Relaxed structures from a DFT study of one Al atom on free-standing monolayer 1H-WSe2 with one Se vacancy in the upper face

They can include metastable forms and reference structures, such as a clean host or a free molecule. Learned potentials proposed many of the starting structures, and made any amorphous part.

A slab (AlSe53W27, net moment 1 μB), relaxed in r2SCAN+rVV10:
81
Lattice="14.8463 8.5715 0 -14.8463 8.5715 0 0 0 17" pbc="T T F"
Al 13.139 9.529 5.848
Se 0.07 17.081 7.531
Se -1.652 2.901 7.715
Se 1.691 2.876 7.71
Se 11.532 8.559 7.74
Se -1.666 14.222 7.689
Se 1.652 14.255 7.724
Se -4.971 2.87 7.785
Se 4.96 2.862 7.803
Se -9.902 5.72 7.795
Se -6.611 5.72 7.821
Se -3.314 5.72 7.802
Se 0.011 5.749 7.772
Se 3.315 5.725 7.805
Se 6.599 5.717 7.819
Se -11.561 8.601 7.762
Se -8.259 8.574 7.815
Se -4.964 8.567 7.826
Se -1.659 8.571 7.808
Se 1.659 8.58 7.809
Se 4.954 8.577 7.825
Se 8.244 8.577 7.805
Se -6.608 11.419 7.82
Se -3.313 11.406 7.8
Se 0 11.407 7.785
Se 3.303 11.425 7.805
Se 6.592 11.433 7.821
Se -4.966 14.266 7.782
W -1.465 0.921 9.295
W 1.495 0.983 9.326
W -0.057 15.278 9.285
W -3.299 3.785 9.44
W 0.03 3.802 9.39
W 3.29 3.8 9.449
W 9.92 9.542 9.442
W -1.646 12.384 9.435
W 1.633 12.39 9.44
W -3.255 15.21 9.395
W 3.253 15.257 9.412
W -6.598 3.811 9.478
W 6.595 3.811 9.483
W -8.27 6.672 9.479
W -4.953 6.66 9.485
W -1.648 6.655 9.459
W 1.653 6.668 9.463
W 4.951 6.669 9.486
W 8.265 6.672 9.468
W -9.925 9.534 9.458
W -6.615 9.519 9.491
W -3.305 9.519 9.481
W -0.003 9.521 9.468
W 3.3 9.534 9.484
W 6.609 9.527 9.486
W -4.948 12.38 9.468
W 4.935 12.394 9.474
Se -1.565 2.752 11.033
Se -11.713 8.603 11.042
Se 11.72 8.581 11.005
Se 1.55 14.383 11.039
Se -4.92 2.842 11.127
Se 1.584 2.787 11.076
Se 4.923 2.852 11.134
Se -6.613 5.714 11.147
Se -3.283 5.676 11.126
Se 0.004 5.675 11.102
Se 3.287 5.694 11.133
Se 6.614 5.721 11.144
Se -8.295 8.575 11.146
Se -1.648 8.557 11.135
Se 1.646 8.569 11.138
Se 8.297 8.579 11.133
Se -6.597 11.434 11.147
Se -3.284 11.446 11.128
Se -0.006 11.446 11.117
Se 6.592 11.44 11.145
Se 3.273 11.46 11.135
Se -4.898 14.308 11.107
Se 4.886 14.318 11.118
Se -1.595 14.359 11.059
Se -4.955 8.566 11.152
Se 4.953 8.578 11.152

A slab (AlSe53W27, net moment 1 μB), relaxed in r2SCAN+rVV10:
81
Lattice="14.8463 8.5715 0 -14.8463 8.5715 0 0 0 17" pbc="T T F"
Al 0.002 2.035 5.785
Se -0.003 17.135 7.601
Se -1.682 2.854 7.796
Se 1.679 2.851 7.799
Se -0.001 5.725 7.843
Se -11.51 8.566 7.768
Se 11.506 8.566 7.767
Se -4.959 14.272 7.849
Se -1.618 14.285 7.832
Se 1.616 14.285 7.831
Se 4.957 14.271 7.849
Se -6.599 5.717 7.876
Se -3.311 5.725 7.864
Se 3.309 5.723 7.865
Se 6.597 5.716 7.877
Se -8.238 8.573 7.868
Se -4.945 8.576 7.889
Se -1.651 8.575 7.887
Se 1.649 8.575 7.887
Se 4.943 8.576 7.889
Se 8.235 8.572 7.868
Se -9.875 11.434 7.853
Se -6.591 11.424 7.879
Se -3.29 11.43 7.879
Se -0.001 11.425 7.877
Se 3.288 11.43 7.879
Se 6.589 11.424 7.878
Se 9.872 11.434 7.852
W -13.235 9.406 9.359
W 13.231 9.412 9.356
W 0.002 15.408 9.437
W -3.314 3.798 9.507
W -0.002 3.775 9.458
W 3.312 3.797 9.508
W -1.649 6.649 9.531
W 1.647 6.649 9.531
W -11.564 6.685 9.47
W -8.259 6.667 9.53
W -4.947 6.664 9.546
W 4.944 6.663 9.546
W 8.257 6.667 9.531
W 11.563 6.686 9.47
W -9.92 9.523 9.505
W -6.602 9.523 9.548
W 6.599 9.523 9.547
W 9.917 9.523 9.504
W -8.245 12.377 9.537
W -4.941 12.386 9.538
W -1.636 12.402 9.53
W 1.634 12.402 9.53
W 4.939 12.386 9.537
W 8.243 12.378 9.536
W -3.296 9.531 9.554
W -0.001 9.527 9.551
W 3.294 9.531 9.554
Se -1.608 2.721 11.082
Se 1.604 2.72 11.082
Se -11.656 8.567 11.13
Se 11.654 8.569 11.129
Se -1.59 14.406 11.135
Se 1.59 14.405 11.136
Se -0.001 5.645 11.169
Se -9.938 5.737 11.176
Se -6.609 5.714 11.202
Se -3.289 5.679 11.197
Se 3.286 5.678 11.198
Se 6.607 5.714 11.203
Se 9.937 5.738 11.177
Se -8.283 8.574 11.193
Se -4.95 8.57 11.215
Se -1.647 8.555 11.209
Se 1.645 8.555 11.209
Se 4.948 8.57 11.215
Se 8.281 8.574 11.193
Se -9.915 11.415 11.187
Se -6.594 11.434 11.208
Se 6.592 11.434 11.207
Se 9.913 11.416 11.185
Se -3.282 11.457 11.209
Se -0.001 11.453 11.208
Se 3.281 11.457 11.209

A slab (AlSe53W27, net moment 1 μB), relaxed in r2SCAN+rVV10:
81
Lattice="14.8463 8.5715 0 -14.8463 8.5715 0 0 0 17" pbc="T T F"
Se -0.111 0.175 6.39
Se 1.655 3.067 6.419
Se -1.718 2.895 6.643
Se -0.035 5.811 6.646
Se -11.565 8.511 6.584
Se 1.772 14.163 6.602
Se 5.085 14.194 6.608
Se -6.564 5.69 6.728
Se -3.319 5.73 6.713
Se 6.621 5.701 6.737
Se 3.321 5.782 6.656
Se -8.264 8.563 6.7
Se 1.63 8.62 6.715
Se 4.984 8.57 6.727
Se -9.888 11.415 6.656
Se 3.34 11.382 6.709
Se 6.646 11.376 6.737
Se 8.293 8.543 6.797
Se 11.547 8.495 6.842
Se -4.966 8.587 6.757
Se -1.689 8.622 6.751
Se -6.582 11.429 6.784
Se 9.902 11.378 6.757
Se -0.077 11.471 6.829
Se -3.282 11.489 6.867
Se -4.896 14.273 6.85
Se -1.371 14.444 7.321
W 1.518 1.222 8.039
W -0.001 3.856 8.242
W 0.869 15.892 8.184
W -1.569 1.01 8.302
W 3.267 3.832 8.264
W 1.645 6.684 8.33
W -9.994 9.495 8.287
W 3.449 15.047 8.27
W -3.296 3.821 8.379
W 6.55 3.785 8.389
W -8.249 6.637 8.361
W -4.948 6.661 8.402
W -1.668 6.687 8.372
W 4.947 6.661 8.375
W -6.649 9.497 8.413
W -0.016 9.519 8.428
W 3.32 9.506 8.388
W 6.618 9.497 8.425
W 1.697 12.29 8.395
W 4.995 12.36 8.375
W 8.266 12.363 8.408
W 8.225 6.631 8.459
W -3.337 9.514 8.454
W 9.928 9.514 8.469
W -4.979 12.376 8.514
W 11.436 6.664 8.645
W -1.682 12.328 8.632
Se -11.922 8.494 9.771
Al -1.013 15.949 9.776
Se 1.593 2.86 9.907
Se 4.833 2.801 9.978
Se -1.559 2.876 9.98
Se 0.006 5.703 9.979
Se 3.269 5.683 9.988
Se 1.662 8.535 10.045
Se -8.384 8.555 10.015
Se 1.676 14.222 9.979
Se -4.923 2.884 10.087
Se -6.605 5.713 10.054
Se -3.284 5.71 10.057
Se 6.526 5.672 10.075
Se -5.01 8.537 10.089
Se -1.661 8.542 10.085
Se 4.946 8.541 10.066
Se 8.247 8.556 10.115
Se -6.695 11.384 10.096
Se 0.063 11.374 10.141
Se 3.357 11.392 10.061
Se 6.617 11.412 10.072
Se 4.99 14.253 10.063
Se 9.746 5.683 10.22
Se 11.635 8.677 10.214
Se -3.394 11.326 10.2
Se -1.984 14.04 10.61

A slab (AlSe53W27, net moment 1 μB), relaxed in r2SCAN+rVV10:
81
Lattice="14.8463 8.5715 0 -14.8463 8.5715 0 0 0 17" pbc="T T F"
Se -2.047 13.917 6.41
Se 0.115 0.303 6.595
Se 11.45 8.647 6.754
Se -1.685 2.945 6.857
Se 1.696 3.003 6.852
Se 9.711 5.654 6.868
Se -4.987 2.893 6.959
Se -6.606 5.716 7.046
Se -3.325 5.737 6.996
Se 3.302 5.749 7.014
Se 6.532 5.684 7.011
Se -0.01 5.768 6.976
Se -11.52 8.523 7.044
Se -4.999 8.54 7.044
Se -1.673 8.568 7.013
Se 1.654 8.577 7.023
Se 4.935 8.572 7.028
Se 8.189 8.563 6.965
Se -3.393 11.301 6.954
Se -9.915 11.395 7.04
Se -6.664 11.376 7.027
Se 0.052 11.391 6.984
Se 6.584 11.422 7.039
Se 5 14.247 7.023
Se -8.285 8.559 7.073
Se 3.307 11.44 7.06
Se 1.576 14.341 7.233
Al -0.962 15.563 7.439
W -1.612 0.971 8.373
W 11.429 6.682 8.37
W 1.593 1.133 8.525
W -1.677 12.308 8.514
W -3.296 3.797 8.615
W 0.001 3.805 8.57
W 8.214 6.646 8.63
W 9.902 9.521 8.564
W -4.976 12.376 8.616
W 3.279 3.832 8.664
W 6.564 3.797 8.698
W -8.243 6.645 8.731
W -4.948 6.649 8.707
W -1.669 6.662 8.664
W 1.64 6.67 8.675
W 4.937 6.67 8.697
W -9.951 9.507 8.719
W -6.627 9.5 8.725
W -3.338 9.495 8.687
W -0.015 9.518 8.675
W 3.304 9.516 8.705
W 6.6 9.506 8.683
W 1.645 12.324 8.742
W 4.969 12.378 8.733
W 8.254 12.366 8.686
W 3.431 15.117 8.759
W 0.805 15.868 9.106
Se -1.411 14.482 9.816
Se 11.673 8.532 10.091
Se -1.597 2.721 10.188
Se -4.875 14.32 10.22
Se 1.585 2.87 10.302
Se -3.278 5.657 10.335
Se -0.023 5.672 10.298
Se 6.605 5.715 10.348
Se -11.79 8.551 10.312
Se -1.665 8.557 10.341
Se 8.307 8.553 10.29
Se -6.591 11.447 10.343
Se -0.09 11.439 10.315
Se 9.939 11.373 10.29
Se -3.288 11.475 10.274
Se 4.898 2.856 10.365
Se -6.571 5.682 10.378
Se 3.278 5.717 10.352
Se -8.295 8.567 10.397
Se -4.959 8.556 10.383
Se 1.626 8.563 10.351
Se 4.96 8.562 10.367
Se 3.311 11.385 10.395
Se 6.631 11.391 10.368
Se -9.807 5.673 10.452
Se 1.809 14.16 10.59

A slab (AlSe53W27, net moment 1 μB), relaxed in r2SCAN+rVV10:
81
Lattice="14.8463 8.5715 0 -14.8463 8.5715 0 0 0 17" pbc="T T F"
Se -0.064 17.097 5.455
Al -0.042 17.103 7.62
Se -1.633 2.812 8.183
Se 1.596 2.77 8.195
Se 4.926 2.845 8.214
Se -4.938 2.856 8.218
Se -6.602 5.718 8.217
Se -3.297 5.705 8.215
Se -0.003 5.706 8.207
Se 3.288 5.686 8.214
Se 6.603 5.713 8.215
Se 9.928 5.731 8.208
Se -11.66 8.574 8.199
Se -8.282 8.577 8.214
Se -4.953 8.58 8.223
Se -1.65 8.575 8.219
Se 1.651 8.568 8.218
Se 4.955 8.566 8.222
Se 8.283 8.578 8.216
Se 11.654 8.606 8.201
Se -6.598 11.434 8.216
Se 0.003 11.436 8.219
Se 3.292 11.435 8.216
Se 6.601 11.428 8.218
Se -3.278 11.453 8.217
Se 1.614 14.319 8.185
Se 4.936 14.289 8.207
Se -1.571 14.351 8.199
W 1.382 0.818 9.821
W -1.434 0.923 9.839
W 0.067 15.423 9.843
W -6.594 3.811 9.882
W -3.28 3.792 9.878
W -0.014 3.772 9.854
W 3.26 3.767 9.872
W 6.589 3.805 9.876
W 4.944 6.65 9.879
W -8.264 6.671 9.876
W -4.948 6.665 9.882
W -1.65 6.66 9.878
W 1.646 6.653 9.877
W 8.268 6.671 9.874
W -9.959 9.513 9.873
W -6.618 9.528 9.88
W -3.295 9.54 9.882
W 0.003 9.526 9.883
W 3.3 9.526 9.883
W 6.617 9.521 9.881
W 9.951 9.527 9.878
W -4.936 12.396 9.875
W -1.622 12.42 9.88
W 1.642 12.404 9.88
W 4.943 12.385 9.878
W 3.254 15.245 9.854
W -3.237 15.271 9.854
Se 1.578 2.729 11.505
Se -1.61 2.777 11.526
Se 4.919 2.841 11.533
Se -4.933 2.851 11.542
Se -9.927 5.73 11.531
Se -6.607 5.72 11.543
Se -3.293 5.702 11.545
Se -0.001 5.685 11.533
Se 3.284 5.678 11.539
Se 6.607 5.712 11.539
Se 9.944 5.741 11.525
Se -11.702 8.574 11.503
Se -8.291 8.577 11.538
Se -4.956 8.58 11.541
Se -1.65 8.571 11.545
Se 1.651 8.562 11.544
Se 4.956 8.563 11.541
Se 8.289 8.573 11.54
Se 11.688 8.586 11.511
Se -6.598 11.437 11.539
Se 0.003 11.442 11.544
Se 3.292 11.441 11.545
Se 6.599 11.429 11.544
Se -3.28 11.46 11.541
Se -1.572 14.392 11.515
Se 1.601 14.357 11.527

A slab (AlSe53W27, net moment 1 μB), relaxed in r2SCAN+rVV10:
81
Lattice="14.8463 8.5715 0 -14.8463 8.5715 0 0 0 17" pbc="T T F"
Se -14.812 8.572 5.473
Se 11.573 8.599 5.619
Se 1.668 2.844 5.701
Se -1.655 2.861 5.653
Se -11.547 8.588 5.707
Se 8.245 8.585 5.734
Se -4.947 14.276 5.72
Se -1.649 14.31 5.718
Se 1.606 14.29 5.727
Se -6.594 5.703 5.794
Se -3.306 5.688 5.799
Se -0.007 5.719 5.77
Se 3.289 5.716 5.778
Se 6.587 5.713 5.776
Se -8.242 8.566 5.787
Se -4.944 8.563 5.811
Se -1.659 8.571 5.809
Se 1.633 8.579 5.806
Se 4.933 8.576 5.793
Se -9.892 11.429 5.765
Se -6.594 11.42 5.789
Se -3.292 11.434 5.801
Se -0.024 11.437 5.797
Se 3.278 11.434 5.791
Se 6.593 11.426 5.788
Se 9.891 11.391 5.757
Se 4.948 14.28 5.767
W -1.519 0.895 7.206
W 1.537 0.892 7.285
W 11.509 6.771 7.327
W -0.029 15.418 7.297
W -3.273 3.721 7.416
W -0.015 3.745 7.367
W 3.286 3.786 7.419
W 6.595 3.806 7.441
W -8.258 6.658 7.449
W 4.939 6.663 7.448
W 8.277 6.681 7.409
W 9.948 9.429 7.367
W -9.921 9.524 7.423
W 6.612 9.513 7.443
W -4.945 12.411 7.441
W -1.655 12.438 7.443
W 1.619 12.412 7.441
W 4.933 12.386 7.446
W 8.259 12.356 7.443
W 3.257 15.26 7.382
W -4.949 6.644 7.468
W -1.653 6.643 7.455
W 1.639 6.651 7.451
W -6.602 9.521 7.464
W -3.302 9.531 7.475
W -0.016 9.536 7.472
W 3.288 9.534 7.464
Se -1.598 2.657 9.029
Se 1.584 2.739 9.021
Se -11.677 8.583 9.023
Se 1.552 14.418 9.03
Se -1.638 14.505 9.034
Se 4.929 2.847 9.096
Se -3.288 5.632 9.104
Se -0.009 5.631 9.085
Se -6.605 5.686 9.119
Se 3.285 5.68 9.105
Se 6.62 5.726 9.092
Se 9.941 5.794 9.072
Se -8.283 8.568 9.11
Se -4.953 8.561 9.133
Se -1.656 8.554 9.131
Se 1.639 8.562 9.124
Se 4.955 8.569 9.115
Se 8.313 8.555 9.085
Se 9.94 11.32 9.07
Se -6.594 11.448 9.112
Se 6.598 11.422 9.107
Se -3.294 11.476 9.119
Se -0.021 11.477 9.121
Se 3.273 11.461 9.116
Se 4.894 14.31 9.087
Al 11.956 8.542 9.375
Se 11.632 8.699 11.527

A slab (AlSe53W27, net moment 1 μB), relaxed in r2SCAN+rVV10:
81
Lattice="14.8463 8.5715 0 -14.8463 8.5715 0 0 0 17" pbc="T T F"
Se -1.675 3.197 6.65
Se 11.352 8.411 6.696
Se -11.419 8.484 6.816
Se 1.642 2.863 6.892
Se -3.353 5.825 6.917
Se 8.169 8.56 6.943
Se 9.791 11.466 6.863
Se -5.023 14.226 6.933
Se 4.929 2.868 6.982
Se -6.626 5.735 6.95
Se 3.283 5.677 7.021
Se 6.554 5.712 7.003
Se 0.012 5.78 6.954
Se 4.907 8.549 7.017
Se -8.212 8.569 6.953
Se -4.958 8.616 6.974
Se -1.653 8.604 6.995
Se 1.646 8.573 7.019
Se -6.625 11.433 6.991
Se -3.303 11.437 6.996
Se 0.005 11.424 7.011
Se 3.272 11.412 7.01
Se 6.542 11.403 6.975
Se 4.949 14.246 6.971
Se -1.613 14.264 6.96
Se 1.638 14.276 6.974
Se -0.074 0.046 7.16
Al -2.303 1.411 7.966
W -3.408 3.883 8.511
W -13.007 9.472 8.469
W 9.861 9.559 8.52
W -3.334 15.151 8.544
W 3.231 3.735 8.646
W -0.038 3.844 8.572
W -11.543 6.671 8.606
W -8.257 6.669 8.626
W -4.982 6.705 8.624
W -1.669 6.673 8.626
W 8.239 6.668 8.632
W -9.872 9.505 8.599
W 8.21 12.385 8.602
W 6.574 3.806 8.661
W 4.92 6.649 8.687
W 1.631 6.654 8.67
W -6.605 9.53 8.651
W -3.315 9.537 8.66
W -0.006 9.527 8.679
W 3.285 9.518 8.692
W 6.573 9.508 8.657
W -4.973 12.384 8.653
W -1.647 12.388 8.659
W 1.642 12.39 8.673
W 4.929 12.364 8.657
W 0.017 15.239 8.66
W -0.453 0.82 9.547
Se 11.812 8.593 10.036
Se 9.885 11.426 10.22
Se 1.45 2.657 10.313
Se -1.718 2.955 10.254
Se 3.256 5.64 10.33
Se -6.617 5.71 10.284
Se -3.343 5.713 10.263
Se -0.033 5.69 10.294
Se 6.598 5.714 10.326
Se 9.9 5.736 10.294
Se -11.532 8.556 10.258
Se -8.256 8.564 10.301
Se -4.965 8.58 10.32
Se -1.671 8.56 10.32
Se 1.633 8.554 10.35
Se 4.942 8.559 10.349
Se 8.304 8.59 10.274
Se -9.934 11.388 10.299
Se -6.616 11.431 10.324
Se -3.309 11.446 10.324
Se -0.009 11.44 10.341
Se 3.286 11.439 10.346
Se 6.595 11.426 10.307
Se -1.66 14.342 10.293
Se 4.938 14.29 10.292
Se 1.648 14.355 10.326

A slab (AlSe53W27, net moment 1 μB), relaxed in r2SCAN+rVV10:
81
Lattice="14.8463 8.5715 0 -14.8463 8.5715 0 0 0 17" pbc="T T F"
Se -0.059 0.263 6.592
Se -1.697 3.035 6.785
Se 1.655 2.976 6.814
Se -4.931 2.917 6.927
Se 4.909 2.87 6.943
Se -6.587 5.749 6.944
Se -3.31 5.821 6.921
Se -0.003 5.833 6.911
Se 3.303 5.762 6.937
Se -11.601 8.572 6.911
Se 11.497 8.643 6.869
Se 3.522 11.314 6.868
Se -3.463 11.397 6.885
Se 6.694 11.418 6.948
Se 1.847 14.174 6.928
Se -9.819 5.681 6.952
Se 6.598 5.714 6.954
Se 9.874 5.727 6.967
Se 5.012 8.54 6.965
Se -8.293 8.593 6.956
Se -4.999 8.601 6.967
Se 1.662 8.647 6.96
Se 8.266 8.58 6.952
Se -1.65 8.68 6.96
Se -6.672 11.439 6.963
Se -1.718 14.301 6.972
Se 0.018 11.595 7.068
W 1.524 1.102 8.427
W -1.676 1.17 8.418
W -0.02 3.869 8.51
W -6.55 3.847 8.614
W 3.251 3.843 8.586
W 6.543 3.821 8.626
W -3.279 3.906 8.57
W -11.459 6.66 8.599
W -8.229 6.683 8.62
W -4.958 6.701 8.618
W 1.658 6.727 8.599
W 4.964 6.651 8.626
W 8.238 6.678 8.626
W -1.662 6.753 8.595
W 11.501 6.784 8.601
W -9.975 9.539 8.6
W -6.659 9.544 8.633
W 3.381 9.5 8.634
W 6.654 9.525 8.631
W -3.353 9.562 8.634
W 0.014 9.592 8.634
W 9.92 9.58 8.591
W 2.094 12.223 8.645
W 5.06 12.322 8.63
W -5.022 12.368 8.638
W -2.011 12.313 8.652
W 0.089 13.758 8.675
Al -0.285 16.226 8.672
Se -1.61 2.913 10.205
Se 1.547 2.861 10.205
Se -0.008 5.749 10.224
Se -11.762 8.611 10.18
Se 11.648 8.703 10.213
Se 0.019 11.573 10.24
Se -4.889 2.913 10.261
Se 4.867 2.862 10.272
Se -9.831 5.704 10.283
Se -6.582 5.742 10.293
Se 3.272 5.726 10.273
Se 6.595 5.713 10.302
Se -3.282 5.774 10.27
Se 9.888 5.755 10.282
Se 5.015 8.53 10.298
Se -8.328 8.592 10.285
Se -5 8.582 10.293
Se -1.648 8.637 10.283
Se 1.659 8.609 10.286
Se 8.308 8.592 10.286
Se -6.685 11.44 10.306
Se 6.711 11.425 10.304
Se -1.767 14.298 10.323
Se 3.534 11.305 10.408
Se -3.474 11.381 10.401
Se 1.893 14.174 10.353

A slab (AlSe53W27, net moment 1 μB), relaxed in r2SCAN+rVV10:
81
Lattice="14.8463 8.5715 0 -14.8463 8.5715 0 0 0 17" pbc="T T F"
Se -1.682 2.868 6.726
Se 1.628 2.868 6.725
Se -11.56 8.567 6.725
Se 11.505 8.567 6.725
Se 14.819 8.569 6.679
Se -1.684 14.273 6.726
Se 1.631 14.272 6.726
Se 4.923 2.856 6.773
Se -6.624 5.712 6.779
Se -3.329 5.714 6.776
Se -0.027 5.718 6.771
Se 3.274 5.714 6.776
Se 6.569 5.712 6.779
Se 9.866 5.709 6.772
Se -8.272 8.57 6.775
Se -4.976 8.569 6.786
Se -1.678 8.571 6.779
Se 1.624 8.571 6.779
Se 4.922 8.569 6.786
Se 8.217 8.57 6.776
Se -6.627 11.425 6.779
Se -3.327 11.423 6.776
Se -0.027 11.424 6.774
Se 3.273 11.423 6.776
Se 6.572 11.424 6.779
Se 9.869 11.428 6.773
Se 4.926 14.28 6.772
W 1.599 0.936 8.354
W -3.316 3.798 8.429
W -0.027 3.785 8.409
W 3.262 3.798 8.429
W 6.571 3.807 8.443
W -8.276 6.666 8.441
W -4.975 6.661 8.448
W -1.678 6.663 8.441
W 1.623 6.663 8.441
W 4.92 6.661 8.448
W 8.222 6.666 8.441
W 11.54 6.676 8.41
W -9.938 9.517 8.428
W -6.63 9.523 8.448
W -3.324 9.524 8.448
W -0.027 9.522 8.444
W 3.269 9.524 8.448
W 6.575 9.522 8.448
W 9.883 9.517 8.428
W 13.192 9.507 8.354
W -4.974 12.378 8.441
W -1.674 12.392 8.429
W 1.62 12.392 8.429
W 4.92 12.378 8.441
W 8.221 12.379 8.444
W 3.252 15.247 8.41
W -0.026 15.263 8.355
Se -1.646 2.804 10.076
Se 1.591 2.804 10.076
Se 4.91 2.848 10.098
Se -6.629 5.711 10.111
Se -3.319 5.697 10.106
Se -0.027 5.688 10.091
Se 3.265 5.697 10.106
Se 6.575 5.711 10.111
Se 9.891 5.724 10.091
Se -11.632 8.569 10.076
Se -8.292 8.571 10.106
Se -4.976 8.569 10.113
Se -1.674 8.567 10.111
Se 1.62 8.566 10.111
Se 4.922 8.569 10.113
Se 8.238 8.57 10.106
Se 11.578 8.568 10.076
Se -6.625 11.43 10.111
Se -3.317 11.44 10.106
Se -0.027 11.439 10.099
Se 3.263 11.44 10.106
Se 6.571 11.43 10.111
Se 9.882 11.42 10.098
Se -1.648 14.335 10.076
Se 1.594 14.335 10.077
Se 4.901 14.295 10.091
Al 14.819 8.571 10.321
